Relaxed structures from a DFT study of the reaction F* + H* → HF(g) (recombinative desorption) at two bonded surface atoms (Ge-F and Ge-H) on otherwise H-covered Si(110)

They can include metastable forms and reference structures, such as a clean host or a free molecule. Learned potentials proposed many of the starting structures, and made any amorphous part.

A slab (FGe2H23Si58), relaxed in r2SCAN+rVV10 with the first 24 atoms held:
84
Lattice="11.5311 0 0 0 10.8716 0 0 0 25" pbc="T T F"
H 0 0.499 6
H 3.844 0.499 6
H 7.687 0.499 6
H 1.922 3.578 6
H 5.766 3.578 6
H 9.609 3.578 6
H 0 5.934 6
H 3.844 5.934 6
H 7.687 5.934 6
H 1.922 9.014 6
H 5.766 9.014 6
H 9.609 9.014 6
Si 0 1.359 7.217
Si 3.844 1.359 7.217
Si 7.687 1.359 7.217
Si 1.922 2.718 7.217
Si 5.766 2.718 7.217
Si 9.609 2.718 7.217
Si 0 6.795 7.217
Si 3.844 6.795 7.217
Si 7.687 6.795 7.217
Si 1.922 8.154 7.217
Si 5.766 8.154 7.217
Si 9.609 8.154 7.217
Si 0 0.001 9.129
Si 3.844 0 9.132
Si 7.687 0 9.132
Si 1.923 4.076 9.132
Si 5.765 4.079 9.125
Si 9.608 4.076 9.13
Si -0.001 5.431 9.128
Si 3.843 5.436 9.131
Si 7.688 5.435 9.13
Si 1.921 9.515 9.128
Si 5.765 9.513 9.131
Si 9.61 9.516 9.127
Si 0 1.359 11.049
Si 5.765 2.715 11.04
Si 9.61 2.718 11.05
Si 3.841 6.799 11.049
Si 7.691 6.8 11.045
Si 11.529 6.791 11.043
Si 1.916 8.15 11.042
Si 9.613 8.155 11.042
Si 3.842 1.357 11.055
Si 7.688 1.359 11.053
Si 1.921 2.717 11.053
Si 5.766 8.154 11.051
Si 5.768 4.113 12.93
Si 0.001 0.002 12.969
Si 1.919 4.08 12.97
Si 9.607 4.077 12.968
Si 3.835 5.447 12.974
Si 11.528 5.439 12.968
Si 7.697 5.451 12.968
Si 1.915 9.502 12.963
Si 5.767 9.504 12.978
Si 9.614 9.508 12.965
Si 3.839 10.85 12.962
Si 7.691 10.864 12.969
Ge 5.795 2.68 14.839
Ge 3.79 1.338 14.927
Si 7.749 1.331 14.901
Si 11.525 1.368 14.881
Si 1.881 2.739 14.897
Si 9.621 2.72 14.887
Si 3.842 6.8 14.895
Si 7.69 6.799 14.892
Si 11.529 6.805 14.879
Si 1.921 8.144 14.879
Si 5.767 8.138 14.892
Si 9.608 8.147 14.879
H 7.732 0.459 16.113
H 11.526 0.497 16.096
H 1.873 3.613 16.107
H 9.619 3.588 16.102
H 3.834 5.92 16.099
H 7.703 5.917 16.095
H 11.527 5.928 16.089
H 1.911 9.028 16.084
H 5.768 9.021 16.098
H 9.616 9.029 16.086
H 3.808 0.438 16.17
F 5.807 3.763 16.241
